Relaxed structures from a DFT study of As on Ga's site next to interstitial H in GaAs (F-43m)

They can include metastable forms and reference structures, such as a clean host or a free molecule. Learned potentials proposed many of the starting structures, and made any amorphous part.

A periodic cell (As129Ga127H, charge +1), relaxed in HSE06:
257
Lattice="-11.367 11.367 11.367 11.367 -11.367 11.367 11.367 11.367 -11.367" pbc="T T T"
As 12.717 9.917 -9.917
As 9.917 12.717 -9.917
Ga 11.306 8.479 -8.479
Ga 8.479 11.306 -8.48
As 7.097 7.097 -7.097
As 12.789 7.098 -7.098
As 9.931 9.931 -7.069
As 7.098 12.789 -7.098
Ga 5.678 5.677 -5.678
Ga 11.364 5.677 -5.678
Ga 8.507 8.507 -5.657
Ga 14.204 8.527 -5.681
Ga 5.677 11.364 -5.678
Ga 11.362 11.362 -5.664
Ga 8.527 14.204 -5.681
As 7.109 4.263 -4.263
As 12.788 4.261 -4.261
As 4.263 7.109 -4.263
As 9.949 7.099 -4.255
As 7.099 9.949 -4.255
As 4.261 12.788 -4.261
Ga 17.039 2.85 -2.851
Ga 2.85 17.039 -2.851
Ga 5.691 2.843 -2.843
Ga 11.364 2.842 -2.843
Ga 2.843 5.691 -2.843
Ga 8.529 5.681 -2.837
Ga 14.206 5.686 -2.843
Ga 5.681 8.528 -2.837
Ga 11.368 8.524 -2.835
Ga 2.843 11.364 -2.843
Ga 8.524 11.367 -2.835
Ga 5.686 14.206 -2.843
H 2.692 2.692 -2.692
As 1.811 1.81 -1.811
As 7.11 1.422 -1.423
As 12.786 1.424 -1.425
As 18.451 1.418 -1.419
As 4.329 4.329 -1.405
As 9.947 4.261 -1.418
As 15.627 4.263 -1.421
As 1.422 7.109 -1.423
As 7.136 7.136 -1.424
As 12.788 7.103 -1.418
As 4.261 9.947 -1.418
As 9.958 9.958 -1.419
As 1.425 12.786 -1.425
As 7.103 12.788 -1.418
As 4.263 15.627 -1.421
As 1.418 18.451 -1.419
As 0.03 0.03 -0.03
Ga 5.694 0.004 -0.004
Ga 11.364 0.007 -0.007
Ga 17.03 -0.005 0.004
Ga 8.527 2.844 0.005
Ga 14.204 2.843 -0.002
Ga 19.89 2.824 -0.025
Ga 0.004 5.694 -0.004
Ga 5.735 5.735 0.008
Ga 11.366 5.684 0.002
Ga 2.845 8.527 0.005
Ga 8.544 8.544 0.005
Ga 0.007 11.364 -0.007
Ga 5.684 11.366 0.002
Ga 2.843 14.203 -0.002
Ga -0.005 17.03 0.004
Ga 2.824 19.89 -0.025
Ga 2.937 2.937 0.065
As 7.105 -1.419 1.418
As 12.786 -1.409 1.409
As 18.435 -1.436 1.435
As 4.273 1.417 1.432
As 9.947 1.424 1.423
As 15.623 1.422 1.422
As 18.488 4.243 1.421
As 1.417 4.273 1.432
As 7.112 4.27 1.427
As 12.786 4.262 1.421
As -1.419 7.105 1.418
As 4.271 7.112 1.427
As 9.949 7.106 1.423
As 15.638 7.092 1.416
As 1.424 9.947 1.423
As 7.107 9.949 1.424
As -1.409 12.786 1.409
As 4.262 12.786 1.421
As 1.422 15.622 1.422
As 7.092 15.638 1.416
As -1.436 18.435 1.435
As 4.243 18.488 1.421
Ga 5.682 -2.836 2.836
Ga 11.362 -2.823 2.823
Ga 2.824 0.024 2.843
Ga 8.527 0.004 2.841
Ga 14.202 0 2.842
Ga 0.024 2.823 2.843
Ga 11.367 2.846 2.847
Ga 17.047 2.837 2.839
Ga -2.836 5.681 2.836
Ga 14.212 5.678 2.837
Ga 0.004 8.526 2.841
Ga 11.371 8.526 2.84
Ga -2.823 11.362 2.823
Ga 2.846 11.366 2.847
Ga 8.526 11.371 2.84
Ga 0.001 14.202 2.842
Ga 5.678 14.212 2.837
Ga 2.837 17.047 2.839
Ga 17.024 -2.86 2.859
Ga 5.695 2.85 2.853
Ga 2.85 5.695 2.853
Ga 8.533 5.687 2.85
Ga 5.687 8.533 2.85
Ga -2.86 17.024 2.859
As 12.791 -4.231 4.231
As 4.243 -1.422 4.245
As -1.421 4.243 4.245
As -4.231 12.791 4.231
As 7.098 -4.258 4.258
As 9.943 -1.418 4.26
As 15.621 -1.418 4.268
As 1.419 1.418 4.283
As 7.109 1.424 4.265
As 12.785 1.421 4.264
As 4.266 4.266 4.267
As 9.951 4.271 4.274
As 15.632 4.26 4.261
As -4.258 7.098 4.258
As 1.424 7.109 4.265
As 7.109 7.109 4.269
As 12.791 7.101 4.258
As -1.418 9.943 4.26
As 9.948 9.948 4.261
As 4.271 9.951 4.274
As 1.421 12.785 4.264
As 7.101 12.791 4.258
As -1.418 15.621 4.268
As 4.26 15.631 4.26
Ga 11.359 -5.632 5.632
Ga -5.632 11.358 5.631
Ga 5.678 -5.678 5.678
Ga 8.516 -2.834 5.68
Ga 14.203 -2.839 5.686
Ga 5.673 0.007 5.673
Ga 11.365 -0.001 5.683
Ga 8.529 2.845 5.688
Ga 14.209 2.839 5.681
Ga 2.85 2.85 5.695
Ga -5.678 5.678 5.678
Ga 0.007 5.673 5.673
Ga 5.689 5.689 5.688
Ga 11.374 5.694 5.694
Ga -2.834 8.516 5.68
Ga 2.845 8.529 5.688
Ga 8.531 8.531 5.685
Ga 14.217 8.513 5.672
Ga -0.001 11.365 5.683
Ga 5.694 11.374 5.694
Ga -2.838 14.203 5.686
Ga 2.839 14.209 5.681
Ga 8.513 14.217 5.672
As 12.771 -7.038 7.038
As -7.038 12.771 7.038
As 7.099 -7.101 7.101
As 4.26 -4.261 7.102
As 9.94 -4.255 7.096
As 1.422 -1.423 7.111
As 7.092 -1.416 7.096
As 12.784 -1.42 7.105
As -1.423 1.422 7.111
As 4.263 1.421 7.106
As 9.946 1.419 7.105
As -4.261 4.26 7.102
As 1.421 4.263 7.107
As 7.106 4.264 7.107
As 12.788 4.26 7.104
As -7.101 7.099 7.101
As -1.416 7.092 7.096
As 4.265 7.106 7.107
As 9.946 7.121 7.123
As -4.255 9.939 7.096
As 1.419 9.945 7.105
As 7.121 9.945 7.123
As 12.784 9.935 7.094
As -1.42 12.784 7.105
As 4.26 12.788 7.104
As 9.935 12.784 7.094
Ga 11.302 -8.43 8.43
Ga -8.43 11.301 8.429
Ga 8.513 -5.672 8.517
Ga 5.678 -2.838 8.522
Ga 11.361 -2.84 8.522
Ga 2.843 0.002 8.53
Ga 8.52 0 8.52
Ga 0.002 2.843 8.53
Ga 5.686 2.842 8.528
Ga 11.369 2.836 8.524
Ga -2.837 5.678 8.522
Ga 2.843 5.686 8.528
Ga 8.527 5.68 8.529
Ga -5.672 8.513 8.517
Ga 0 8.52 8.52
Ga 5.68 8.527 8.529
Ga 11.391 8.523 8.543
Ga -2.84 11.361 8.522
Ga 2.837 11.369 8.524
Ga 8.523 11.391 8.543
As 9.935 -7.094 9.95
As 7.101 -4.258 9.943
As 4.262 -1.422 9.947
As 9.944 -1.42 9.942
As 1.425 1.424 9.947
As 7.103 1.418 9.945
As -1.421 4.262 9.947
As 4.261 4.261 9.945
As 9.944 4.256 9.944
As -4.258 7.101 9.943
As 1.418 7.103 9.945
As 7.098 7.098 9.945
As -7.094 9.935 9.95
As -1.42 9.944 9.942
As 4.256 9.944 9.944
As 9.917 9.917 10.016
Ga 5.694 -5.694 11.36
Ga 2.846 -2.847 11.367
Ga 8.526 -2.84 11.363
Ga 0.007 0.007 11.37
Ga 5.684 -0.002 11.367
Ga -2.847 2.846 11.367
Ga 2.843 2.842 11.37
Ga 8.524 2.835 11.366
Ga -5.694 5.694 11.36
Ga -0.002 5.684 11.367
Ga 5.677 5.677 11.37
Ga -2.84 8.526 11.363
Ga 2.835 8.524 11.366
Ga 8.479 8.479 11.427
As 1.424 -1.423 12.787
As 7.107 -1.424 12.785
As -1.423 1.424 12.787
As 4.261 1.417 12.787
As 1.417 4.261 12.787
As 7.099 4.254 12.784
As -1.424 7.106 12.785
As 4.254 7.099 12.784
Ga 5.687 -2.851 14.201
Ga 2.844 -0.006 14.207
Ga -0.006 2.844 14.207
Ga 5.681 2.836 14.205
Ga -2.851 5.687 14.201
Ga 2.836 5.681 14.205
As 4.271 -1.427 15.622
As 1.422 1.422 15.624
As -1.427 4.27 15.622
As 4.263 4.263 15.625
Ga 0.004 0.004 17.04
Ga 2.843 2.843 17.043

A periodic cell (As129Ga127H, charge -1), relaxed in HSE06:
257
Lattice="-11.367 11.367 11.367 11.367 -11.367 11.367 11.367 11.367 -11.367" pbc="T T T"
Ga 11.282 8.547 -8.504
Ga 8.546 11.283 -8.504
As 9.986 9.986 -7.064
Ga 8.546 8.547 -5.768
Ga 11.367 5.692 -5.682
Ga 14.229 8.477 -5.695
Ga 5.691 11.368 -5.682
Ga 8.477 14.23 -5.695
As 7.103 4.264 -4.264
As 12.788 4.265 -4.262
As 4.263 7.104 -4.264
As 9.928 7.112 -4.284
As 7.111 9.929 -4.284
As 4.265 12.788 -4.262
As 12.927 9.795 -4.123
As 9.794 12.928 -4.123
Ga 8.529 5.691 -2.853
Ga 5.69 8.53 -2.853
Ga 5.685 2.844 -2.846
Ga 11.368 2.846 -2.842
Ga 17.052 2.838 -2.84
Ga 14.211 5.682 -2.839
Ga 11.354 8.477 -2.821
Ga 2.845 11.369 -2.842
Ga 8.477 11.355 -2.821
Ga 5.682 14.212 -2.839
As 1.421 1.421 -1.418
As 12.787 1.421 -1.421
As 18.47 1.419 -1.42
As 4.264 4.265 -1.424
As 9.947 4.267 -1.423
As 15.631 4.259 -1.419
As 7.106 7.107 -1.426
As 12.788 7.08 -1.396
As 4.267 9.948 -1.423
As 9.946 9.946 -1.427
As 1.421 12.787 -1.421
As 7.08 12.789 -1.396
As 4.259 15.632 -1.419
As 1.419 18.471 -1.42
Ga 0 0.001 0.008
Ga 11.367 0 0.001
Ga 2.844 2.845 -0.001
Ga 8.53 2.845 -0.006
Ga 14.21 2.838 0.003
Ga 19.896 2.831 0.007
Ga 5.687 5.688 -0.005
Ga 11.372 5.666 0.017
Ga 2.844 8.531 -0.006
Ga 8.527 8.528 -0.005
Ga -0.001 11.368 0.001
Ga 5.665 11.373 0.017
Ga 2.837 14.211 0.003
Ga 2.83 19.897 0.007
As 7.102 -1.419 1.421
As 12.788 -1.419 1.422
As 4.287 1.422 1.397
As 9.945 1.421 1.421
As 15.63 1.419 1.42
As 21.295 1.4 1.428
As 12.79 4.249 1.434
As 1.421 4.288 1.396
As 7.11 4.266 1.416
As 18.473 4.258 1.423
As -1.42 7.103 1.421
As 4.265 7.111 1.416
As 9.947 7.104 1.419
As 15.632 7.099 1.427
As 1.421 9.946 1.42
As 7.104 9.948 1.419
As -1.42 12.789 1.422
As 4.248 12.79 1.434
As 1.419 15.631 1.42
As 7.099 15.633 1.427
As 4.257 18.474 1.423
As 1.399 21.296 1.428
Ga 5.678 -2.839 2.845
Ga 2.862 -0.012 2.794
Ga 8.522 0.002 2.841
Ga 14.213 -0.002 2.843
Ga 5.687 2.848 2.836
Ga 11.367 2.833 2.85
Ga 17.057 2.831 2.846
Ga -0.013 2.863 2.794
Ga -2.84 5.679 2.844
Ga 2.847 5.687 2.836
Ga 8.529 5.687 2.84
Ga 14.211 5.677 2.847
Ga 0.001 8.523 2.841
Ga 5.686 8.529 2.84
Ga 11.368 8.525 2.839
Ga 2.833 11.368 2.85
Ga 8.524 11.369 2.839
Ga -0.003 14.214 2.843
Ga 5.677 14.212 2.847
Ga 2.83 17.057 2.846
Ga 11.367 -2.828 2.855
Ga -2.829 11.368 2.855
As 1.56 1.561 4.111
As 18.478 1.4 4.245
As 1.399 18.479 4.245
As 7.102 -4.263 4.264
As 12.788 -4.261 4.264
As 4.256 -1.421 4.263
As 9.943 -1.413 4.271
As 15.635 -1.423 4.261
As 7.102 1.422 4.261
As 12.791 1.417 4.267
As -1.421 4.257 4.263
As 4.31 4.31 4.257
As 9.946 4.262 4.263
As 15.634 4.26 4.265
As -4.263 7.103 4.264
As 1.421 7.102 4.261
As 7.124 7.125 4.26
As 12.787 7.104 4.262
As -1.414 9.943 4.271
As 4.262 9.946 4.263
As 9.953 9.954 4.26
As -4.262 12.789 4.264
As 1.416 12.792 4.267
As 7.103 12.788 4.262
As -1.423 15.635 4.261
As 4.26 15.634 4.265
Ga 11.367 -5.683 5.683
Ga 8.522 -2.842 5.685
Ga 14.213 -2.84 5.681
Ga 5.679 0.001 5.684
Ga 11.367 0.003 5.687
Ga 8.522 2.842 5.683
Ga 14.212 2.842 5.685
Ga 2.888 2.888 5.655
Ga 0 5.68 5.684
Ga 5.713 5.714 5.682
Ga 11.366 5.684 5.684
Ga -2.843 8.523 5.685
Ga 2.842 8.523 5.683
Ga 8.538 8.538 5.684
Ga -5.683 11.368 5.683
Ga 0.003 11.368 5.687
Ga 5.683 11.367 5.684
Ga -2.841 14.214 5.681
Ga 2.841 14.213 5.685
As 0.333 0.334 6.017
H 1.238 1.238 6.921
As 12.787 -7.105 7.105
As 4.287 -4.287 7.105
As 9.945 -4.263 7.105
As 7.102 -1.422 7.105
As 12.791 -1.416 7.1
As 4.257 1.418 7.102
As 9.943 1.42 7.103
As -4.287 4.288 7.105
As 1.418 4.257 7.102
As 7.105 4.264 7.104
As 12.788 4.262 7.104
As -1.423 7.102 7.105
As 4.264 7.106 7.104
As 9.947 7.106 7.105
As -4.264 9.946 7.105
As 1.419 9.944 7.103
As 7.105 9.948 7.105
As -7.105 12.787 7.105
As -1.417 12.792 7.1
As 4.262 12.788 7.104
Ga 11.368 -8.525 8.529
Ga 8.53 -5.689 8.528
Ga 14.21 -5.681 8.521
Ga 5.687 -2.847 8.531
Ga 11.367 -2.833 8.517
Ga 8.522 -0.001 8.526
Ga 5.68 2.836 8.519
Ga 11.366 2.838 8.522
Ga -2.847 5.687 8.531
Ga 2.835 5.68 8.519
Ga 8.525 5.681 8.524
Ga 14.204 5.686 8.527
Ga -5.69 8.531 8.528
Ga -0.002 8.523 8.526
Ga 5.681 8.525 8.524
Ga 11.364 8.527 8.53
Ga -8.526 11.369 8.529
Ga -2.834 11.368 8.517
Ga 2.837 11.366 8.522
Ga 8.526 11.364 8.53
Ga 2.888 -0.028 8.572
Ga -0.029 2.888 8.572
As 7.11 -4.268 9.949
As 12.79 -4.249 9.932
As 9.946 -1.42 9.946
As 1.418 1.418 9.941
As 7.105 1.421 9.947
As 4.257 4.258 9.941
As 9.947 4.256 9.939
As -4.268 7.111 9.949
As 1.42 7.106 9.948
As 7.1 7.1 9.941
As -1.421 9.946 9.946
As 4.255 9.948 9.939
As -4.25 12.79 9.932
As 9.947 -7.107 9.951
As 4.31 -1.427 9.994
As -1.427 4.31 9.994
As -7.107 9.948 9.951
As 9.943 9.944 9.952
Ga 11.372 -5.666 11.349
Ga -5.667 11.373 11.349
Ga 5.687 -5.688 11.371
Ga 2.847 -2.847 11.371
Ga 8.529 -2.843 11.37
Ga 0 0.001 11.363
Ga 5.713 -0.001 11.397
Ga -2.847 2.848 11.371
Ga 2.835 2.836 11.364
Ga 8.525 2.841 11.365
Ga -5.689 5.688 11.371
Ga -0.002 5.714 11.397
Ga 5.678 5.679 11.362
Ga 11.361 5.677 11.36
Ga -2.844 8.529 11.37
Ga 2.84 8.525 11.365
Ga 8.517 8.517 11.369
Ga 5.676 11.362 11.36
As 1.421 -1.422 12.786
As 7.124 -1.423 12.808
As -1.423 1.422 12.786
As 4.263 1.421 12.789
As 1.42 4.264 12.789
As 7.1 4.257 12.784
As -1.424 7.125 12.809
As 4.257 7.1 12.784
As 9.942 7.088 12.771
As 7.087 9.943 12.771
Ga 5.686 -2.843 14.213
Ga 2.842 -0.001 14.206
Ga -0.002 2.842 14.206
Ga 5.681 2.841 14.209
Ga -2.844 5.687 14.213
Ga 2.84 5.681 14.209
Ga 8.517 5.686 14.201
Ga 5.685 8.518 14.201
As 4.262 -1.42 15.63
As 1.419 1.42 15.627
As -1.421 4.262 15.63
As 4.255 4.256 15.631
As 7.087 7.088 15.626
Ga 2.837 2.838 17.05
Ga 5.676 5.677 17.045
Ga 5.665 -5.666 17.056
Ga 2.833 -2.833 17.052
Ga 0.003 0.003 17.051
Ga -2.834 2.833 17.052
Ga -5.667 5.666 17.056
As 4.248 -4.249 18.474
As 1.416 -1.416 18.475
As -1.417 1.417 18.475
As -4.25 4.249 18.474

A periodic cell (As129Ga127H, charge +1), relaxed in DD-r2SCAN (8.6% exact exchange):
257
Lattice="-11.3152 11.3152 11.3152 11.3152 -11.3152 11.3152 11.3152 11.3152 -11.3152" pbc="T T T"
As 12.664 9.866 -9.866
As 9.866 12.665 -9.866
Ga 11.255 8.439 -8.439
Ga 8.438 11.256 -8.439
As 7.064 7.065 -7.064
As 12.73 7.064 -7.064
As 7.064 12.731 -7.064
As 9.885 9.886 -7.036
Ga 5.651 5.652 -5.652
Ga 11.311 5.65 -5.65
Ga 14.139 8.488 -5.654
Ga 5.65 11.312 -5.65
Ga 8.487 14.14 -5.654
Ga 8.468 8.468 -5.631
Ga 11.31 11.31 -5.637
As 7.077 4.244 -4.244
As 12.729 4.241 -4.241
As 18.382 4.246 -4.246
As 4.243 7.077 -4.244
As 9.903 7.067 -4.235
As 7.066 9.904 -4.235
As 4.24 12.73 -4.241
As 4.246 18.382 -4.246
Ga 5.665 2.83 -2.83
Ga 11.311 2.829 -2.829
Ga 16.961 2.837 -2.837
Ga 2.83 5.666 -2.83
Ga 8.489 5.655 -2.823
Ga 14.14 5.659 -2.829
Ga 5.655 8.49 -2.823
Ga 11.315 8.485 -2.821
Ga 2.829 11.312 -2.829
Ga 8.485 11.316 -2.822
Ga 5.659 14.141 -2.829
Ga 2.836 16.961 -2.837
H 2.673 2.674 -2.674
As 1.797 1.797 -1.797
As 7.076 1.415 -1.415
As 12.727 1.418 -1.418
As 18.366 1.412 -1.412
As 9.9 4.242 -1.41
As 15.555 4.243 -1.414
As 4.311 4.312 -1.397
As 1.415 7.077 -1.415
As 7.103 7.104 -1.417
As 12.729 7.07 -1.411
As 4.241 9.901 -1.41
As 9.912 9.912 -1.412
As 1.417 12.728 -1.418
As 7.07 12.73 -1.411
As 4.243 15.556 -1.414
As 1.411 18.366 -1.412
As 0.028 0.029 -0.029
Ga 5.667 0.003 -0.003
Ga 11.311 0.007 -0.007
Ga 16.952 -0.005 0.005
Ga 8.487 2.831 0.006
Ga 14.138 2.83 -0.001
Ga 19.797 2.812 -0.023
Ga 0.003 5.667 -0.003
Ga 5.71 5.71 0.01
Ga 11.314 5.658 0.003
Ga 2.831 8.488 0.006
Ga 8.505 8.505 0.006
Ga 0.007 11.312 -0.007
Ga 5.657 11.314 0.003
Ga 2.829 14.139 -0.001
Ga -0.005 16.952 0.005
Ga 2.812 19.798 -0.023
Ga 2.923 2.924 0.065
As 7.072 -1.412 1.413
As 12.727 -1.403 1.403
As 18.351 -1.429 1.43
As 4.252 1.41 1.426
As 9.901 1.417 1.417
As 15.551 1.416 1.417
As 12.727 4.242 1.415
As 18.402 4.225 1.416
As 1.409 4.253 1.426
As 7.079 4.251 1.422
As -1.413 7.073 1.413
As 4.25 7.079 1.422
As 9.903 7.074 1.418
As 15.566 7.06 1.41
As 1.417 9.901 1.417
As 7.073 9.903 1.418
As -1.403 12.728 1.403
As 4.242 12.728 1.415
As 1.415 15.551 1.417
As 7.059 15.566 1.41
As -1.43 18.351 1.43
As 4.224 18.403 1.416
Ga 5.655 -2.823 2.824
Ga 11.309 -2.81 2.81
Ga 16.946 -2.847 2.847
Ga 2.811 0.024 2.833
Ga 8.487 0.003 2.829
Ga 14.136 0 2.83
Ga 0.023 2.812 2.833
Ga 5.668 2.836 2.841
Ga 11.314 2.833 2.834
Ga 16.968 2.824 2.827
Ga -2.824 5.656 2.824
Ga 2.836 5.668 2.841
Ga 8.493 5.661 2.838
Ga 14.146 5.652 2.825
Ga 0.003 8.487 2.829
Ga 5.66 8.494 2.838
Ga 11.318 8.487 2.828
Ga -2.81 11.31 2.81
Ga 2.832 11.315 2.834
Ga 8.486 11.319 2.828
Ga 0 14.137 2.83
Ga 5.652 14.147 2.825
Ga -2.847 16.946 2.847
Ga 2.824 16.969 2.827
As 7.065 -4.239 4.239
As 12.732 -4.212 4.212
As 4.224 -1.416 4.228
As 9.897 -1.412 4.241
As 15.549 -1.411 4.249
As 7.076 1.417 4.246
As 12.726 1.414 4.245
As -1.416 4.225 4.228
As 4.246 4.246 4.248
As 15.559 4.24 4.242
As -4.239 7.065 4.239
As 1.417 7.076 4.246
As 7.076 7.076 4.25
As 12.732 7.069 4.239
As -1.412 9.897 4.241
As 9.902 9.903 4.243
As -4.212 12.732 4.212
As 1.414 12.727 4.245
As 7.068 12.732 4.239
As -1.412 15.55 4.249
As 4.24 15.56 4.242
As 1.411 1.412 4.264
As 9.905 4.251 4.255
As 4.25 9.905 4.255
Ga 11.305 -5.605 5.605
Ga 5.647 0.007 5.648
Ga 0.006 5.647 5.648
Ga 14.151 8.474 5.647
Ga -5.606 11.305 5.605
Ga 8.474 14.151 5.647
Ga 5.652 -5.653 5.653
Ga 8.477 -2.821 5.655
Ga 14.138 -2.825 5.66
Ga 11.312 -0.001 5.658
Ga 2.836 2.837 5.669
Ga 8.49 2.831 5.663
Ga 14.144 2.826 5.656
Ga -5.653 5.652 5.653
Ga 5.662 5.662 5.663
Ga 11.321 5.667 5.668
Ga -2.822 8.477 5.655
Ga 2.831 8.49 5.663
Ga 8.491 8.492 5.659
Ga -0.001 11.313 5.658
Ga 5.666 11.322 5.668
Ga -2.826 14.138 5.66
Ga 2.825 14.144 5.656
As 12.712 -7.004 7.004
As -7.004 12.712 7.004
As 4.24 -4.242 7.071
As 9.893 -4.236 7.065
As 1.415 -1.416 7.079
As 7.059 -1.41 7.064
As 12.725 -1.414 7.074
As -1.417 1.416 7.079
As 4.243 1.414 7.075
As 9.899 1.413 7.073
As -4.242 4.24 7.071
As 1.414 4.243 7.075
As 7.073 4.245 7.075
As 12.729 4.24 7.072
As -1.41 7.06 7.064
As 4.244 7.073 7.075
As 9.899 7.087 7.09
As -4.236 9.894 7.065
As 1.412 9.9 7.073
As 7.087 9.9 7.09
As 12.725 9.889 7.063
As -1.415 12.726 7.074
As 4.24 12.73 7.072
As 9.889 12.725 7.063
Ga 11.25 -8.391 8.391
Ga -8.392 11.251 8.391
Ga 8.474 -5.647 8.479
Ga 5.652 -2.825 8.484
Ga 11.309 -2.828 8.484
Ga 2.829 0.001 8.492
Ga 8.48 -0.001 8.483
Ga 0.001 2.83 8.492
Ga 5.659 2.829 8.49
Ga 11.316 2.823 8.486
Ga -2.825 5.652 8.484
Ga 2.829 5.659 8.49
Ga 8.487 5.654 8.491
Ga -5.647 8.474 8.479
Ga -0.001 8.481 8.483
Ga 5.653 8.488 8.491
Ga 11.338 8.483 8.503
Ga -2.828 11.309 8.484
Ga 2.823 11.317 8.486
Ga 8.482 11.339 8.503
As 9.889 -7.063 9.905
As 7.068 -4.239 9.898
As 4.242 -1.415 9.903
As 9.898 -1.414 9.898
As 1.417 1.418 9.903
As 7.07 1.411 9.901
As -1.416 4.242 9.903
As 4.24 4.241 9.901
As 9.898 4.236 9.9
As -4.239 7.069 9.898
As 1.411 7.07 9.901
As 7.064 7.064 9.9
As -7.063 9.889 9.905
As -1.414 9.898 9.898
As 4.236 9.899 9.9
As 9.866 9.867 9.966
Ga 5.666 -5.668 11.309
Ga 2.832 -2.834 11.316
Ga 8.486 -2.828 11.312
Ga 0.007 0.007 11.319
Ga 5.657 -0.003 11.316
Ga -2.835 2.833 11.316
Ga 2.829 2.829 11.319
Ga 8.485 2.822 11.315
Ga -5.669 5.667 11.309
Ga -0.003 5.658 11.316
Ga 5.65 5.65 11.319
Ga -2.828 8.487 11.312
Ga 2.821 8.485 11.315
Ga 8.438 8.439 11.375
As 1.417 -1.417 12.729
As 7.073 -1.418 12.727
As -1.417 1.418 12.729
As 4.241 1.41 12.73
As 1.41 4.242 12.73
As 7.066 4.235 12.727
As -1.418 7.074 12.727
As 4.234 7.067 12.727
Ga 5.66 -2.838 14.137
Ga 2.831 -0.006 14.143
Ga -0.006 2.831 14.143
Ga 5.655 2.823 14.141
Ga -2.839 5.661 14.137
Ga 2.823 5.655 14.141
As 4.25 -1.422 15.551
As 1.415 1.415 15.554
As 4.243 4.244 15.553
As -1.422 4.251 15.551
Ga 0.003 0.003 16.963
Ga 2.83 2.83 16.965
